Relaxed structures from a DFT study of gaseous InCl(AsH3); name: (arsine)chloroindium

They can include metastable forms and fragments. An ion may have rearranged or come apart. Learned potentials proposed many of the starting structures.

The neutral form of InCl(AsH3) (1 As, 1 Cl, 3 H and 1 In atoms, singlet), relaxed in ωB97X-D3(BJ):
6
pbc="F F F"
In 1.672 -0.398 -2.147
Cl -0.338 -1.748 -1.858
As 0.102 0.554 0.605
H -1.328 0.817 0.212
H 0.086 1.477 1.807
H -0.194 -0.702 1.382

The cation of InCl(AsH3) (1 As, 1 Cl, 3 H and 1 In atoms, charge +1, doublet), relaxed in ωB97X-D3(BJ):
6
pbc="F F F"
In 0.714 -0.934 -1.729
Cl -1.142 -2.264 -1.894
As 0.213 0.552 0.51
H -1.101 1.264 0.484
H 1.181 1.634 0.861
H 0.135 -0.252 1.768

The anion of InCl(AsH3) (1 As, 1 Cl, 3 H and 1 In atoms, charge -1, doublet), relaxed in ωB97X-D3(BJ):
6
pbc="F F F"
In 0.367 -1.193 -2.508
Cl -1.687 -1.548 -0.91
As 0.508 0.485 0.299
H 0.28 -0.455 1.461
H -0.787 1.235 0.51
H 1.32 1.475 1.148
